Relaxed surfaces of K4Mo3W3O20 (P21/m)

Miller indices refer to the conventional cell with roughly a = 12.8 Å, b = 7.6 Å, c = 9.0 Å, beta = 90.2°. A slab's termination, or an adsorbate's site, needn't be the most stable one. Unless it was free, the lattice is the bulk crystal's, which may come from another functional.

A (101) slab (16 K, 12 Mo, 80 O and 12 W atoms), relaxed in r2SCAN+rVV10+U:
120
Lattice="7.5704 0 0 0 15.6505 0 0 0 29.6266" pbc="T T F"
O 5.678 1.859 7.834
K 5.678 14.63 7.856
O 4.107 9.442 8.113
O 7.249 9.442 8.113
O 5.678 4.577 8.307
O 0.141 12.128 8.464
O 3.645 12.128 8.464
K 1.893 4.988 8.624
K 5.678 7.326 8.961
W 5.678 3.035 9.096
O 0.286 0.04 9.174
O 3.499 0.04 9.174
O 1.893 7.57 9.294
Mo 3.811 10.634 9.292
Mo 7.545 10.634 9.292
O 1.893 10.393 9.63
O 3.885 2.897 9.804
O 7.471 2.897 9.804
O 5.678 10.806 9.832
K 1.893 13.507 10.08
O 5.678 13.686 10.231
O 3.841 5.666 10.383
O 7.515 5.666 10.383
O 5.678 1.201 10.595
W 0.038 0.876 10.663
W 3.748 0.876 10.663
Mo 1.893 8.42 10.784
O 0.085 9.101 10.923
O 3.7 9.101 10.923
O 1.893 1.377 10.961
O 5.678 3.88 11.246
O 3.888 11.749 11.29
O 7.468 11.749 11.29
Mo 5.678 12.44 11.399
W 3.824 4.364 11.539
W 7.532 4.364 11.539
O 1.893 4.08 11.577
O 0.04 15.253 11.842
O 3.745 15.253 11.842
O 1.893 7.236 12.02
O 1.893 10.156 12.334
O 0.1 2.385 12.392
O 3.685 2.385 12.392
K 5.678 7.328 12.598
O 5.678 10.366 12.617
Mo 0.041 10.24 12.877
Mo 3.744 10.24 12.877
O 5.678 13.196 12.945
W 1.893 2.232 13.097
O 4.093 5.147 13.062
O 7.263 5.147 13.062
K 5.678 0.219 13.662
O 0.07 8.762 13.758
O 3.716 8.762 13.758
O 1.893 0.702 13.879
K 1.893 13.725 14.007
O 0.3 11.444 14.081
O 3.485 11.444 14.081
O 1.893 3.428 14.349
K 1.893 6.284 14.471
K 5.678 4.154 15.156
O 5.678 7.009 15.277
O 4.085 14.644 15.545
O 7.27 14.644 15.545
K 5.678 12.363 15.62
O 5.678 9.735 15.747
O 3.855 1.675 15.868
O 7.501 1.675 15.868
K 1.893 10.219 15.965
W 5.678 8.206 16.529
O 0.307 5.291 16.565
O 3.478 5.291 16.565
Mo 3.826 0.197 16.749
Mo 7.529 0.197 16.749
O 1.893 12.892 16.681
O 1.893 0.072 17.01
K 1.893 3.11 17.029
O 3.885 8.052 17.235
O 7.47 8.052 17.235
O 5.678 0.281 17.293
O 5.678 3.202 17.607
O 3.825 10.835 17.785
O 7.531 10.835 17.785
W 0.039 6.073 18.087
W 3.747 6.073 18.087
O 5.678 6.357 18.05
Mo 1.893 13.648 18.227
O 0.103 14.339 18.337
O 3.682 14.339 18.337
O 1.893 6.558 18.381
O 3.871 1.337 18.704
O 7.485 1.337 18.704
O 5.678 9.061 18.666
Mo 5.678 2.018 18.843
O 1.893 9.236 19.031
W 3.823 9.562 18.963
W 7.533 9.562 18.963
O 0.055 4.772 19.243
O 3.73 4.772 19.243
O 1.893 12.402 19.396
K 5.678 12.582 19.546
O 0.099 7.541 19.823
O 3.686 7.541 19.823
O 1.893 15.282 19.794
O 5.678 0.044 19.997
O 5.678 2.867 20.332
Mo 0.026 15.455 20.334
Mo 3.759 15.455 20.334
W 1.893 7.403 20.531
O 4.071 10.397 20.452
O 7.285 10.397 20.452
K 1.893 3.112 20.666
K 5.678 5.45 21.003
O 3.926 13.96 21.163
O 7.43 13.96 21.163
O 1.893 5.86 21.319
O 0.322 0.995 21.514
O 3.463 0.995 21.514
O 1.893 8.579 21.793
K 1.893 11.458 21.77

A (10-1) slab (16 K, 12 Mo, 80 O and 12 W atoms), relaxed in r2SCAN+rVV10+U:
120
Lattice="7.5704 0 0 0 15.6239 0 0 0 29.6442" pbc="T T F"
O 1.893 0.735 7.868
K 1.893 3.614 7.855
O 0.329 8.816 8.076
O 3.457 8.816 8.076
O 1.893 13.656 8.355
O 3.941 6.119 8.458
O 7.415 6.119 8.458
K 5.678 13.427 8.726
K 1.893 10.953 8.853
Mo 1.893 15.195 9.12
O 4.07 2.52 9.163
O 7.286 2.52 9.163
W 0.026 7.633 9.285
W 3.759 7.633 9.285
O 5.678 10.759 9.293
O 5.678 7.904 9.614
O 1.893 7.438 9.826
O 0.106 15.323 9.814
O 3.679 15.323 9.814
K 5.678 4.68 10.003
O 1.893 4.561 10.215
O 0.093 12.581 10.447
O 3.693 12.581 10.447
O 1.893 1.419 10.618
Mo 3.826 1.729 10.66
Mo 7.53 1.729 10.66
W 5.678 9.858 10.769
O 5.678 1.227 10.943
O 3.868 9.151 10.903
O 7.487 9.151 10.903
O 0.096 6.523 11.291
O 3.689 6.523 11.291
O 1.893 14.375 11.311
W 1.893 5.817 11.394
Mo 0.043 13.879 11.583
Mo 3.742 13.879 11.583
O 5.678 14.149 11.58
O 3.844 3.008 11.808
O 7.511 3.008 11.808
O 5.678 11.035 12.029
O 5.678 8.126 12.328
O 3.891 0.246 12.413
O 7.465 0.246 12.413
O 1.893 7.863 12.602
K 1.893 10.987 12.602
O 1.893 5.029 12.939
W 3.826 8.025 12.872
W 7.529 8.025 12.872
Mo 5.678 0.389 13.108
O 0.295 13.129 13.108
O 3.49 13.129 13.108
K 1.893 2.334 13.616
O 3.824 9.524 13.746
O 7.531 9.524 13.746
O 5.678 1.916 13.864
K 5.678 4.56 14.057
O 4.089 6.839 14.114
O 7.267 6.839 14.114
O 5.678 14.822 14.343
K 5.678 11.898 14.483
K 1.893 14.149 15.161
O 1.893 11.226 15.301
O 0.303 3.585 15.53
O 3.482 3.585 15.53
K 1.893 5.864 15.587
O 1.893 8.508 15.781
O 0.039 0.9 15.898
O 3.746 0.9 15.898
K 5.678 8.09 16.028
Mo 1.893 10.035 16.536
O 4.08 12.919 16.537
O 7.275 12.919 16.537
O 5.678 5.395 16.705
W 0.041 2.399 16.772
W 3.744 2.399 16.772
O 5.678 2.561 17.042
K 5.678 15.061 17.043
O 0.106 10.178 17.231
O 3.68 10.178 17.231
O 1.893 2.298 17.316
O 1.893 15.013 17.615
O 0.059 7.416 17.836
O 3.726 7.416 17.836
O 1.893 11.899 18.064
Mo 3.828 12.169 18.061
Mo 7.528 12.169 18.061
W 5.678 4.607 18.25
O 5.678 11.673 18.334
O 3.881 3.901 18.354
O 7.474 3.901 18.354
O 0.083 1.273 18.741
O 3.702 1.273 18.741
O 1.893 9.197 18.701
W 1.893 0.566 18.876
Mo 0.041 8.695 18.984
Mo 3.744 8.695 18.984
O 5.678 9.005 19.026
O 3.878 13.466 19.197
O 7.478 13.466 19.197
O 5.678 5.863 19.429
K 1.893 5.744 19.641
O 5.678 2.986 19.819
O 3.891 10.725 19.831
O 7.464 10.725 19.831
O 1.893 2.52 20.03
W 3.811 2.791 20.359
W 7.545 2.791 20.359
O 1.893 15.288 20.351
O 0.284 7.904 20.481
O 3.501 7.904 20.481
Mo 5.678 10.853 20.524
K 5.678 15.095 20.791
K 1.893 12.621 20.919
O 0.156 4.305 21.186
O 3.629 4.305 21.186
O 5.678 12.392 21.289
O 4.114 1.608 21.568
O 7.242 1.608 21.568
K 5.678 6.81 21.789
O 5.678 9.689 21.776

A (100) slab (8 K, 6 Mo, 40 O and 6 W atoms), relaxed in r2SCAN+rVV10+U with the first 26 atoms held:
60
Lattice="7.5704 0 0 0 9.025 0 0 0 28.2781" pbc="T T F"
O 0.31 1.473 11.895
O 3.475 1.473 11.895
O 1.893 3.681 11.912
O 0.096 5.404 11.912
O 3.689 5.404 11.912
K 5.678 8.693 11.977
W 0.035 3.167 12.148
W 3.75 3.167 12.148
O 1.893 7.625 12.18
W 1.893 5.912 12.427
O 0.044 3.337 13.873
O 3.741 3.337 13.873
K 1.893 0.689 14.026
O 1.893 5.659 14.127
O 5.678 1.128 14.179
K 5.678 5.208 14.353
O 3.856 7.814 14.44
O 7.5 7.814 14.44
Mo 5.678 1.378 15.866
O 5.678 3.073 16.137
Mo 3.82 7.665 16.151
Mo 7.535 7.665 16.151
K 1.893 4.147 16.273
O 3.887 0.875 16.364
O 7.469 0.875 16.364
O 5.678 8.167 16.401
O 5.678 3.273 7.727
O 0.118 5.768 7.973
O 3.667 5.768 7.973
K 5.678 8.277 8
W 5.678 3.097 9.424
O 5.678 1.361 9.665
W 3.787 5.789 9.683
W 7.569 5.789 9.683
O 5.678 5.31 9.817
O 3.896 3.606 9.978
O 7.459 3.606 9.978
O 4.072 7.492 9.995
O 7.284 7.492 9.995
O 1.893 5.714 10.089
K 1.893 0.21 10.162
O 5.678 3.283 11.856
O 4.088 5.987 16.45
O 7.267 5.987 16.45
O 1.893 7.798 16.413
O 5.678 1.178 18.216
K 5.678 4.708 18.163
O 0.283 2.949 18.272
O 3.502 2.949 18.272
O 0.121 8.113 18.327
O 3.664 8.113 18.327
O 1.893 0.809 18.469
Mo -0.001 1.263 18.608
Mo 3.786 1.263 18.608
O 1.893 5.884 18.642
Mo 1.893 7.61 18.874
O 3.901 1.249 20.301
O 7.455 1.249 20.301
K 1.893 3.723 20.254
O 1.893 7.816 20.551

A (011) slab (16 K, 12 Mo, 80 O and 12 W atoms), relaxed in r2SCAN+rVV10+U with the first 52 atoms held:
120
Lattice="11.7797 0 0 -0.0177 12.7699 0 0 0 25.8522" pbc="T T F"
Mo 4.625 1.465 10.577
W 10.499 4.904 10.568
O 4.817 3.152 10.74
O 10.692 3.204 10.728
O 10.649 7.278 10.697
O 4.763 11.838 10.705
O 7.779 2.891 10.847
O 1.879 3.458 10.805
Mo 7.916 1.18 10.913
W 2.016 5.182 10.909
O 7.844 7.318 11.218
O 1.962 11.864 11.222
K 0.071 1.057 11.697
K 5.935 5.353 11.681
K 6.226 9.448 11.93
K 0.341 9.776 11.934
O 6.338 0.929 12.013
O 0.427 5.417 12.002
W 9.318 7.571 12.097
Mo 3.418 11.573 12.093
O 9.027 0.889 12.195
O 3.137 5.435 12.209
O 9.443 9.295 12.215
O 3.508 9.862 12.213
O 3.859 0.965 12.272
O 9.733 5.417 12.271
O 5.438 2.888 13.639
O 11.283 3.454 13.637
O 5.809 7.315 13.644
O 10.992 7.332 13.581
O 5.087 11.784 13.58
O 11.699 11.861 13.658
Mo 5.528 1.176 13.759
W 11.408 5.179 13.756
O 2.609 11.821 13.839
K 8.605 2.974 13.918
K 2.72 3.301 13.923
O 8.519 7.333 13.85
K 3.011 7.397 14.172
K 8.876 11.693 14.155
O 6.984 0.886 14.63
O 1.102 5.432 14.634
W 6.93 7.567 14.943
Mo 1.03 11.57 14.939
O 7.067 9.292 15.048
O 1.167 9.859 15.005
O 4.183 0.912 15.147
O 10.033 9.546 15.124
O 4.129 9.598 15.112
O 10.077 5.471 15.155
W 10.227 7.845 15.284
Mo 4.321 11.284 15.275
O 10.038 1.945 6.761
O 4.201 4.38 6.804
O 4.125 7.203 7.532
O 10.048 11.92 7.586
O 10.565 7.392 7.843
O 4.695 11.792 7.857
Mo 10.371 0.86 8.041
K 1.876 3.057 8.051
K 7.682 3.228 8.078
W 4.501 5.505 8.079
O 1.61 7.382 8.052
O 7.518 11.78 8.092
O 0.242 1.098 8.535
K 7.847 7.412 8.528
O 6.169 5.29 8.572
K 1.902 11.708 8.554
W 0.011 7.583 9.033
Mo 5.918 11.555 9.018
W 3.136 7.884 9.233
O 9.037 1.146 9.292
O 3.128 5.173 9.279
O 0.151 9.289 9.335
O 3.157 9.593 9.266
O 9.028 9.557 9.297
O 6.027 9.861 9.303
Mo 9.035 11.25 9.331
O 3.354 1.25 9.435
O 9.208 5.097 9.423
O 6.177 0.96 9.541
O 0.264 5.427 9.526
O 4.577 7.273 10.069
O 10.475 11.784 10.163
O 1.875 7.304 10.532
O 7.754 11.789 10.581
O 1.192 0.961 15.271
O 7.071 5.446 15.32
O 10.251 0.966 15.689
O 4.369 5.477 15.783
O 8.682 7.323 16.326
O 2.769 11.789 16.311
O 11.518 7.653 16.43
O 5.592 11.5 16.417
Mo 11.69 1.5 16.522
O 2.919 2.889 16.549
O 8.796 3.461 16.517
O 5.79 3.157 16.586
O 11.698 3.193 16.555
W 5.81 4.866 16.619
O 5.818 7.576 16.574
O 11.689 11.604 16.56
Mo 3.028 1.194 16.834
W 8.935 5.167 16.819
K 7.044 1.042 17.298
K 1.099 5.337 17.324
O 2.777 7.46 17.28
O 8.704 11.651 17.317
O 1.428 0.97 17.76
O 7.336 5.368 17.8
W 4.445 7.245 17.773
K 1.264 9.522 17.774
K 7.07 9.693 17.801
Mo 10.355 11.89 17.811
O 4.251 0.958 17.996
O 10.161 5.358 18.009
O 10.678 0.83 18.267
O 4.821 5.547 18.32
O 4.745 8.37 19.048
O 10.687 10.805 19.091

A (100) slab (8 K, 6 Mo, 40 O and 6 W atoms), relaxed in r2SCAN+rVV10+U with the first 22 atoms held:
60
Lattice="7.5704 0 0 0 9.025 0 0 0 26.534" pbc="T T F"
W 5.678 3.09 11.794
O 5.678 1.377 12.041
W 3.82 5.835 12.072
W 7.536 5.835 12.072
K 1.893 0.309 12.243
O 3.882 3.598 12.309
O 7.474 3.598 12.309
O 5.678 5.321 12.308
O 4.095 7.529 12.326
O 7.261 7.529 12.326
O 1.893 5.715 12.366
O 0.31 1.473 14.208
O 3.475 1.473 14.208
O 5.678 3.287 14.168
O 1.893 3.681 14.226
O 0.096 5.404 14.225
O 3.689 5.404 14.225
K 5.678 8.693 14.291
W 0.035 3.167 14.462
W 3.75 3.167 14.462
O 1.893 7.625 14.493
W 1.893 5.912 14.74
O 0.053 2.85 7.511
O 3.732 2.85 7.511
O 1.893 6.268 7.688
O 1.893 0.895 7.8
K 5.678 4.895 8.021
O 0.085 8.398 8.008
O 3.7 8.398 8.008
O 5.678 1.061 8.332
Mo 3.793 1.333 8.337
Mo 7.562 1.333 8.337
Mo 1.893 7.855 8.353
K 1.893 4.095 9.329
O 0.367 1.602 9.982
O 3.418 1.602 9.982
O 5.678 3.376 10.096
O 1.893 7.771 10.064
O 3.851 5.676 10.34
O 7.504 5.676 10.34
K 5.678 8.237 10.285
K 1.893 0.765 16.249
O 0.066 3.326 16.194
O 3.719 3.326 16.194
O 1.893 5.626 16.438
O 5.678 1.231 16.47
O 4.152 7.4 16.552
O 7.203 7.4 16.552
K 5.678 4.907 17.205
Mo 5.678 1.147 18.181
Mo 0.008 7.669 18.197
Mo 3.777 7.669 18.197
O 1.893 7.941 18.202
O 3.87 0.604 18.526
O 7.485 0.604 18.526
K 1.893 4.107 18.513
O 5.678 8.107 18.734
O 5.678 2.734 18.846
O 3.838 6.152 19.023
O 7.517 6.152 19.023

A (021) slab (32 K, 24 Mo, 160 O and 24 W atoms), relaxed in r2SCAN+rVV10+U with the first 118 atoms held:
240
Lattice="12.7699 0 0 0.0326 19.5732 0 0 0 31.2836" pbc="T T F"
O 1.207 6.513 12.136
O 7.323 1.678 12.447
O 0.909 9.819 12.473
W 7.574 0.009 12.849
Mo 1.475 4.95 12.791
O 7.614 4.939 12.796
O 9.315 9.605 12.843
W 7.59 9.768 12.785
O 3.162 4.716 12.889
O 11.848 4.766 12.868
O 5.453 19.137 12.894
O 9.331 19.426 12.925
O 0.893 0.267 13.032
O 11.85 14.218 13.009
O 5.436 9.425 13.071
K 3.33 14.097 13.059
K 7.426 13.74 13.209
K 5.361 3.366 13.455
K 9.456 3.009 13.605
O 7.35 7.682 13.593
O 11.894 16.84 13.633
O 0.936 2.889 13.656
O 3.488 17.254 13.74
O 3.471 7.502 13.821
O 0.939 12.341 13.796
O 9.625 12.391 13.775
W 5.212 17.098 13.816
O 7.366 17.543 13.771
W 5.196 7.338 13.88
O 5.173 12.168 13.869
Mo 11.311 12.157 13.873
O 11.877 7.288 14.192
O 5.463 15.429 14.217
W 4.922 10.589 14.531
O 11.579 10.594 14.529
Mo 11.601 15.399 14.527
O 0.976 5.179 14.637
Mo 11.585 5.64 14.592
O 3.222 10.358 14.628
O 7.296 10.403 14.609
O 9.89 15.252 14.551
O 9.874 5.52 14.681
K 2.978 0.156 14.802
O 7.337 0.253 14.761
O 5.447 5.882 14.789
O 0.993 15.044 14.825
K 11.729 19.389 14.944
K 1.073 8.968 15.211
O 11.81 13.313 15.33
O 7.323 2.902 15.367
O 5.433 8.531 15.394
K 9.791 8.628 15.353
O 2.896 3.264 15.474
O 11.794 3.605 15.518
O 5.506 17.954 15.547
O 9.581 17.999 15.528
Mo 1.185 3.144 15.563
Mo 1.201 12.958 15.628
O 2.913 13.106 15.604
O 1.223 17.764 15.626
W 7.88 17.769 15.624
O 7.34 12.928 15.938
O 0.893 1.496 15.963
O 9.298 1.282 16.334
W 7.574 1.446 16.276
W 7.59 11.259 16.34
Mo 1.491 16.2 16.282
O 7.63 16.189 16.287
O 5.436 10.814 16.384
O 9.315 11.103 16.415
O 3.178 15.967 16.38
O 11.864 16.017 16.359
K 3.314 5.775 16.55
O 11.834 5.895 16.499
O 0.909 11.517 16.522
O 5.42 1.102 16.562
K 7.409 5.418 16.7
K 5.377 14.617 16.946
O 11.877 8.517 17.123
O 0.953 14.14 17.146
K 9.472 14.26 17.096
O 7.366 18.933 17.084
O 3.471 8.932 17.23
O 0.922 4.018 17.287
O 9.608 4.068 17.266
W 5.196 8.775 17.306
O 7.35 9.221 17.262
O 3.488 18.752 17.312
O 5.156 3.845 17.359
Mo 11.295 3.835 17.364
W 5.212 18.589 17.37
O 5.447 7.106 17.708
O 11.894 18.538 17.682
W 4.906 2.266 18.022
O 11.563 2.271 18.019
O 9.874 6.929 18.041
Mo 11.585 7.077 18.018
O 3.205 2.036 18.118
O 7.28 2.081 18.099
O 0.993 16.43 18.128
Mo 11.601 16.891 18.083
O 9.89 16.771 18.172
O 0.976 6.722 18.316
K 2.995 11.407 18.292
O 7.354 11.504 18.252
O 5.463 17.133 18.279
K 11.713 11.067 18.435
K 1.057 0.645 18.701
K 9.775 0.305 18.844
O 11.794 4.99 18.821
O 5.416 0.208 18.885
O 7.34 14.153 18.857
O 5.49 9.631 19.037
O 9.565 9.677 19.018
O 11.81 14.856 19.009
O 2.896 4.783 19.095
W 7.864 9.446 19.115
Mo 1.201 14.395 19.053
O 2.201 0.848 7.703
K 3.043 16.129 7.825
O 7.385 16.751 7.883
O 7.44 0.015 8.31
O 12.162 0.63 8.302
O 7.795 8.802 8.355
O 0.883 14.704 8.445
O 9.459 15.063 8.464
K 11.514 16.82 8.505
O 7.402 13.3 8.67
O 5.519 15.129 8.743
O 1.286 17.989 8.685
Mo 1.059 0.144 8.764
O 5.518 6.815 8.827
W 7.752 15.03 8.775
O 2.763 12.845 8.947
W 7.577 18.116 9.185
O 11.854 2.91 9.544
W 6.713 8.187 9.534
Mo 1.198 13.34 9.477
O 9.264 17.867 9.529
K 3.214 2.832 9.583
K 9.248 11.689 9.637
O 11.869 13.126 9.576
O 5.544 17.719 9.62
O 5.43 9.343 9.744
K 7.515 2.394 9.845
K 5.136 12.01 9.931
O 9.695 1.054 10.151
O 11.815 5.66 10.173
O 3.379 5.854 10.167
O 0.881 11.391 10.184
O 5.138 0.915 10.32
O 1.253 1.144 10.333
Mo 11.387 1.076 10.264
O 5.464 4.088 10.267
W 5.089 5.782 10.349
O 7.293 6.319 10.351
O 7.476 15.726 10.427
O 3.397 15.771 10.411
W 5.136 15.608 10.451
O 11.971 19.012 10.566
O 11.707 15.646 10.801
Mo 11.59 4.142 10.912
O 3.277 18.646 11.049
W 4.983 18.912 11.035
O 9.889 3.947 11.125
Mo 11.394 13.968 11.126
O 7.285 18.792 11.109
O 7.518 8.542 11.231
O 1.191 13.829 11.197
O 9.678 13.821 11.206
O 0.989 3.76 11.353
K 3.004 8.611 11.387
O 5.378 14.147 11.384
K 11.799 8.064 11.647
O 7.335 11.175 11.802
K 1.167 17.133 11.756
O 11.819 1.915 11.855
O 2.902 11.618 11.947
O 5.457 16.878 11.926
O 5.38 6.66 12.012
Mo 1.177 11.455 11.991
O 11.82 11.991 12.024
K 9.636 16.892 11.99
O 9.624 6.728 12.062
Mo 1.271 1.722 12.211
W 7.931 6.518 12.156
O 2.989 1.835 12.295
O 2.913 14.535 19.004
Mo 1.192 4.604 19.266
O 0.916 12.733 19.415
O 1.001 9.271 19.464
O 5.463 2.488 19.831
O 7.669 7.86 19.804
O 5.253 12.504 19.782
O 9.391 12.533 19.772
W 7.654 12.7 19.772
W 7.597 2.825 19.861
Mo 1.498 7.646 19.874
O 3.19 7.613 19.92
O 11.624 7.647 19.901
O 9.309 2.655 19.966
O 0.93 3.092 19.996
O 11.703 17.15 20.04
O 7.358 4.529 20.09
K 5.361 6.32 20.344
K 7.409 16.316 20.269
K 3.797 16.765 20.27
K 9.699 5.737 20.591
O 0.943 5.854 20.638
O 7.305 10.598 20.551
O 3.486 10.374 20.713
O 12.333 0.025 20.808
W 5.688 0.546 20.766
O 0.962 15.193 20.828
O 9.597 15.162 20.828
Mo 11.287 14.948 20.859
W 5.198 10.188 20.969
O 6.384 18.552 21.079
O 7.2 1.641 21.297
W 5.008 13.249 21.417
O 5.349 14.973 21.384
O 7.224 13.141 21.482
O 11.598 13.381 21.505
Mo 11.859 8.45 21.553
Mo 11.897 18.174 21.645
O 4.236 0.603 21.656
O 11.525 10.151 21.66
O 0.843 8.15 21.832
O 5.391 8.692 21.79
K 1.268 11.494 21.774
O 3.301 13.205 21.755
O 5.397 11.505 22.3
O 11.778 16.049 22.273
K 9.572 11.86 22.378
O 10.407 18.552 22.357
O 10.848 7.609 22.643
Mo 1.171 15.963 22.603
O 2.837 16.323 22.58
O 0.616 17.818 22.764
O 0.961 14.909 23.901

A (21-1) slab (24 K, 18 Mo, 120 O and 18 W atoms), relaxed in r2SCAN+rVV10+U with the first 85 atoms held:
180
Lattice="11.7797 0 0 2.0316 17.2421 0 0 0 30.3766" pbc="T T F"
O 10.033 14.394 12.076
O 7.067 14.155 12.19
K 5.935 8.975 12.349
Mo 10.394 3.387 12.401
O 10.992 11.719 12.424
O 12.207 9.239 12.544
O 5.809 11.748 12.481
O 8.519 11.9 12.623
O 3.137 9.391 12.685
O 9.733 9.42 12.743
Mo 8.3 0.51 12.765
K 3.011 12.164 12.817
O 1.879 6.984 12.976
O 4.817 6.715 13.134
O 10.692 6.745 13.091
O 11.849 3.758 13.241
W 6.93 12.809 13.273
W 10.227 13.244 13.338
O 7.779 6.593 13.389
O 3.326 4.424 13.524
O 9.048 4.125 13.606
O 9.97 1.667 13.723
O 4.802 1.776 13.729
O 6.161 4.284 13.706
O 7.491 1.868 13.89
K 7.256 16.316 13.857
W 11.408 10.243 14.001
O 10.423 16.567 14.005
Mo 4.625 5.357 14.149
K 13.14 16.07 14.074
K 1.979 1.986 14.21
O 11.54 13.801 14.32
O 4.577 16.149 14.388
O 12.882 11.021 14.481
O 8.684 13.568 14.462
Mo 7.916 5.372 14.589
O 5.784 13.635 14.622
O 10.077 11.401 14.84
Mo 5.913 2.422 14.873
O 7.177 11.468 15
O 2.978 14.016 14.981
O 11.283 8.887 15.074
O 4.321 11.235 15.142
Mo 9.204 2.437 15.313
K 11.85 5.809 15.252
K 2.72 8.966 15.388
O 5.438 8.469 15.457
W 4.453 14.793 15.461
O 6.338 5.926 15.572
K 8.605 8.721 15.605
O 9.027 6.019 15.733
O 3.859 6.127 15.739
O 7.668 3.511 15.755
O 10.503 3.37 15.938
O 4.781 3.67 15.856
O 6.05 1.201 16.073
W 5.633 11.792 16.123
O 1.98 4.036 16.221
W 8.93 12.227 16.189
O 9.012 1.08 16.328
O 3.137 1.049 16.371
O 0.17 0.81 16.486
K 12.849 12.873 16.645
Mo 5.528 7.284 16.697
O 6.127 15.616 16.719
O 7.342 13.136 16.839
O 12.724 15.645 16.777
O 3.653 15.797 16.918
O 4.868 13.318 17.038
O 10.051 13.288 16.98
Mo 3.435 4.407 17.061
K 9.926 16.061 17.112
O 8.794 10.881 17.272
O 5.827 10.642 17.386
O 11.731 10.612 17.43
O 6.984 7.655 17.537
W 2.065 16.706 17.569
W 5.362 17.141 17.634
O 2.914 10.491 17.685
O 10.241 8.322 17.82
O 4.183 8.022 17.902
O 5.104 5.564 18.019
O 11.717 5.673 18.025
K 0.359 2.971 18.153
O 3.526 3.222 18.301
O 3.243 10.811 7.909
O 4.179 7.785 8.071
O 10.591 7.965 8.102
O 11.736 10.455 8.135
O 1.648 8.269 8.22
K 8.059 8.276 8.734
O 1.065 2.718 8.939
O 9.637 2.841 8.881
W 11.797 8.904 8.898
W 3.147 9.401 8.879
O 8.166 0.573 9.269
O 4.3 5.071 9.268
O 11.562 15.064 9.418
O 2.033 0.1 9.51
O 11.056 0.396 9.547
W 4.492 6.762 9.556
O 2.52 15.301 9.602
K 12.266 12.484 9.676
Mo 9.481 1.494 9.895
K 5.589 12.055 9.879
O 4.557 9.532 9.957
O 9.583 12.207 10.037
K 8.996 15.51 10.033
Mo 0.988 1.512 10.12
O 6.127 6.989 10.14
O 1.858 9.758 10.219
O 10.582 9.655 10.379
Mo 12.777 15.678 10.471
O 3.099 7.288 10.646
O 7.813 10.214 10.61
O 12.053 7.619 10.672
O 9.154 7.306 10.875
Mo 4.144 15.899 10.904
K 4.656 1.688 11.047
K 7.655 4.998 11.094
W 9.336 10.9 11.144
O 4.336 14.162 11.062
O 11.195 2.117 11.219
O 10.264 4.641 11.24
K 1.496 4.849 11.16
O 2.032 2.13 11.387
O 5.689 16.511 11.416
O 8.691 2.276 11.47
O 11.627 17.026 11.582
O 12.88 14.482 11.734
W 10.486 7.894 11.815
O 6.802 0.181 11.95
W 1.988 8.34 11.911
O 2.874 16.617 11.909
O 1.282 8.236 18.124
O 2.618 5.747 18.197
W 6.443 14.128 18.341
K 6.132 2.837 18.381
K 9.049 6.033 18.518
Mo 11.498 9.287 18.485
O 4.66 0.498 18.572
O 10.643 0.597 18.724
O 1.772 0.228 18.753
O 7.979 14.827 18.829
Mo 3.075 9.281 18.889
O 5.243 15.397 19.095
Mo 1.071 6.285 19.197
O 7.639 0.903 19.277
O 2.136 15.505 19.341
K 7.023 9.536 19.494
O 6.243 12.83 19.477
Mo 4.334 6.326 19.638
K 9.942 13.065 19.62
W 9.28 1.271 19.752
O 9.435 3.001 19.756
O 11.216 15.679 19.769
O 1.503 10.008 19.916
O 2.788 7.409 20.035
O 4.212 9.913 20.005
O 10.76 9.984 20.032
O 11.575 7.489 20.148
O 5.661 7.243 20.215
O 1.075 5.082 20.385
O 4.223 4.955 20.621
W 4.045 16.298 20.562
W 12.688 15.995 20.728
K 7.852 16.778 20.695
O 8.863 8.236 21.068
O 11.816 12.276 21.162
O 2.506 17.115 21.219
O 9.697 0.487 21.346
K 4.133 12.248 21.299
O 5.331 17.197 21.276
Mo 12.435 10.708 21.432
O 4.042 14.784 21.409
Mo 10.508 8.134 21.546
O 12.695 14.834 21.964
O 2.034 10.95 22.408
O 11.341 9.573 22.49
O 10.554 6.899 22.687
